Relaxed point defects in RbGaS2 (C2/c)

Each is one defect in a periodic cell, named by the atoms that it adds and removes. Nearby atoms may have rearranged, and its site needn't be the most stable one. Unless it was free, the lattice is the bulk crystal's, which may come from another functional.

Zn in place of one Ga atom (Ga15Rb16S32Zn, charge -1), relaxed in r2SCAN+rVV10:
64
Lattice="0 -10.455 0 -10.4559 0 0.0112 2.5996 0 -15.1757" pbc="T T T"
S -3.276 -8.493 -14.025
S -0.665 -5.88 -13.971
S 1.952 -3.259 -14.028
S -5.898 -0.65 -13.968
Rb 1.942 -8.499 -13.589
Rb -5.888 -5.872 -13.587
Rb -3.287 -3.266 -13.581
Rb -0.664 -0.645 -13.585
Ga -4.57 -9.779 -12.633
Ga -1.986 -7.205 -12.63
Ga 0.663 -4.553 -12.637
Ga -7.216 -1.97 -12.621
S -5.947 -8.486 -11.38
S -0.608 -8.495 -11.373
S -8.502 -5.933 -11.374
S -3.284 -5.826 -11.383
S -5.839 -3.27 -11.374
S -0.717 -3.257 -11.391
S -3.273 -0.701 -11.383
S 1.946 -0.592 -11.38
Ga -1.985 -9.785 -10.118
Ga -4.573 -7.198 -10.119
Ga -7.216 -4.557 -10.114
Ga 0.657 -1.972 -10.127
Rb -0.674 -5.865 -9.173
Rb -3.265 -3.274 -9.175
Rb -5.88 -0.658 -9.172
Rb -8.496 -8.497 -9.121
S -5.883 -5.87 -8.773
S -0.668 -0.661 -8.778
S -3.28 -8.492 -8.735
S -8.508 -3.264 -8.728
S 0.626 -7.159 -6.48
S -7.16 -9.831 -6.433
S -1.973 -4.565 -6.389
S -4.555 -1.981 -6.45
Rb -1.896 -9.753 -5.945
Rb -4.637 -7.228 -5.94
Rb -7.242 -4.643 -5.938
Rb 0.69 -1.9 -5.946
Ga -0.623 -5.917 -5.077
Ga -5.871 -0.661 -5.101
Zn -8.51 -8.48 -5.041
Ga -3.283 -3.255 -5.043
S -4.576 -9.771 -3.797
S -2.018 -7.173 -3.788
S -4.57 -4.628 -3.781
S 0.635 -4.523 -3.786
S -7.22 -1.958 -3.802
S -1.91 -1.969 -3.779
S 0.639 -9.878 -3.743
S -7.114 -7.175 -3.728
Ga -0.63 -8.494 -2.551
Ga -8.503 -5.91 -2.536
Ga -5.868 -3.25 -2.536
Ga -3.287 -0.671 -2.532
Rb -7.222 -9.773 -1.649
Rb -4.566 -7.187 -1.62
Rb -1.944 -4.595 -1.616
Rb -9.793 -1.957 -1.616
S -2.007 -9.772 -1.177
S -7.216 -4.524 -1.174
S -9.837 -7.162 -1.116
S -4.57 -1.97 -1.131

Zn in place of one Ga atom (Ga15Rb16S32Zn, charge +1), loosely relaxed in r2SCAN+rVV10:
64
Lattice="0 -10.455 0 -10.4559 0 0.0112 2.5996 0 -15.1757" pbc="T T T"
S 1.964 -3.256 -14.067
S -3.293 -8.458 -14.019
S -0.681 -5.879 -13.996
S -5.909 -0.653 -13.958
Rb -3.272 -3.296 -13.57
Rb -0.636 -0.663 -13.581
Rb 1.947 -8.547 -13.516
Rb -5.844 -5.875 -13.513
Ga 0.671 -4.552 -12.678
Ga -4.568 -9.777 -12.629
Ga -1.983 -7.189 -12.624
Ga -7.223 -1.994 -12.624
S -5.944 -8.491 -11.383
S -0.606 -8.499 -11.396
S 1.957 -5.934 -11.427
S -3.275 -5.817 -11.368
S -5.835 -3.28 -11.381
S -0.713 -3.257 -11.432
S -3.255 -0.711 -11.422
S 1.95 -0.61 -11.386
Ga -1.982 -9.789 -10.151
Ga 0.651 -1.985 -10.152
Ga -4.568 -7.201 -10.131
Ga -7.218 -4.572 -10.14
Rb -0.664 -5.843 -9.275
Rb -5.858 -0.673 -9.256
Rb -8.498 -8.501 -9.233
Rb -3.259 -3.256 -9.222
S -3.279 -8.507 -8.756
S -5.902 -5.894 -8.783
S -8.521 -3.285 -8.753
S -0.666 -0.662 -8.801
S 0.576 -7.131 -6.568
S -7.114 -9.879 -6.486
S -4.572 -1.96 -6.452
S -1.963 -4.574 -6.437
Rb -1.962 -9.798 -6.054
Rb -4.616 -7.242 -6.056
Rb -7.176 -4.541 -6.059
Rb 0.711 -1.897 -6.057
Zn -8.479 -8.446 -5.479
Ga -0.642 -5.893 -5.108
Ga -3.269 -3.263 -5.112
Ga -5.856 -0.679 -5.06
S -2.019 -7.21 -3.862
S -4.595 -4.677 -3.883
S -9.766 -4.524 -3.86
S -1.859 -1.937 -3.878
S -4.579 -9.745 -3.789
S -7.247 -1.959 -3.791
S -9.271 -9.246 -3.269
S -7.774 -7.752 -3.275
Ga -5.855 -3.298 -2.61
Ga -3.243 -0.681 -2.605
Ga -0.738 -8.233 -2.344
Ga -8.762 -5.803 -2.331
Rb -4.608 -7.173 -1.588
Rb -2.071 -4.468 -1.635
Rb -9.81 -1.908 -1.584
Rb -6.786 -10.22 -1.33
S -1.869 -9.864 -1.236
S -7.112 -4.685 -1.24
S -4.467 -2.074 -1.218
S -10.229 -6.767 -0.905

Zn in place of one Ga atom (Ga15Rb16S32Zn, atomic moments summing to 0.7 μB), relaxed in r2SCAN+rVV10:
64
Lattice="0 -10.455 0 -10.4559 0 0.0112 2.5996 0 -15.1757" pbc="T T T"
S -3.273 -8.488 -14.025
S -0.668 -5.88 -13.976
S 1.951 -3.261 -14.033
S -5.896 -0.651 -13.967
Rb 1.944 -8.503 -13.565
Rb -5.881 -5.871 -13.563
Rb -3.278 -3.272 -13.568
Rb -0.659 -0.649 -13.575
Ga -4.566 -9.778 -12.632
Ga -1.984 -7.202 -12.627
Ga 0.662 -4.554 -12.639
Ga -7.217 -1.975 -12.623
S -5.946 -8.486 -11.384
S -0.606 -8.497 -11.38
S -8.498 -5.931 -11.381
S -3.284 -5.823 -11.385
S -5.838 -3.271 -11.379
S -0.715 -3.253 -11.396
S -3.268 -0.702 -11.39
S 1.947 -0.594 -11.387
Ga -1.986 -9.783 -10.125
Ga -4.57 -7.199 -10.126
Ga -7.213 -4.557 -10.119
Ga 0.658 -1.97 -10.132
Rb -8.497 -8.494 -9.173
Rb -0.675 -5.858 -9.222
Rb -3.268 -3.269 -9.205
Rb -5.878 -0.659 -9.208
S -5.884 -5.876 -8.777
S -0.664 -0.654 -8.784
S -3.279 -8.491 -8.738
S -8.507 -3.264 -8.733
S -7.158 -9.839 -6.451
S 0.607 -7.145 -6.513
S -4.557 -1.976 -6.457
S -1.971 -4.565 -6.421
Rb -1.902 -9.75 -5.99
Rb -4.652 -7.243 -5.989
Rb -7.243 -4.64 -5.986
Rb 0.7 -1.889 -5.993
Zn -8.527 -8.47 -5.182
Ga -0.64 -5.899 -5.094
Ga -3.276 -3.259 -5.088
Ga -5.867 -0.671 -5.096
S -4.575 -9.765 -3.809
S -2.03 -7.172 -3.821
S -4.572 -4.642 -3.798
S 0.635 -4.511 -3.819
S -7.227 -1.966 -3.813
S -1.898 -1.963 -3.79
S -9.737 -9.787 -3.68
S -7.208 -7.257 -3.681
Ga -0.663 -8.43 -2.525
Ga -8.562 -5.874 -2.511
Ga -5.87 -3.256 -2.55
Ga -3.286 -0.665 -2.543
Rb -7.113 -9.884 -1.555
Rb -4.557 -7.19 -1.592
Rb -1.954 -4.59 -1.595
Rb -9.788 -1.97 -1.584
S -1.977 -9.789 -1.197
S -7.193 -4.557 -1.192
S -4.558 -1.984 -1.153
S -9.878 -7.117 -1.101
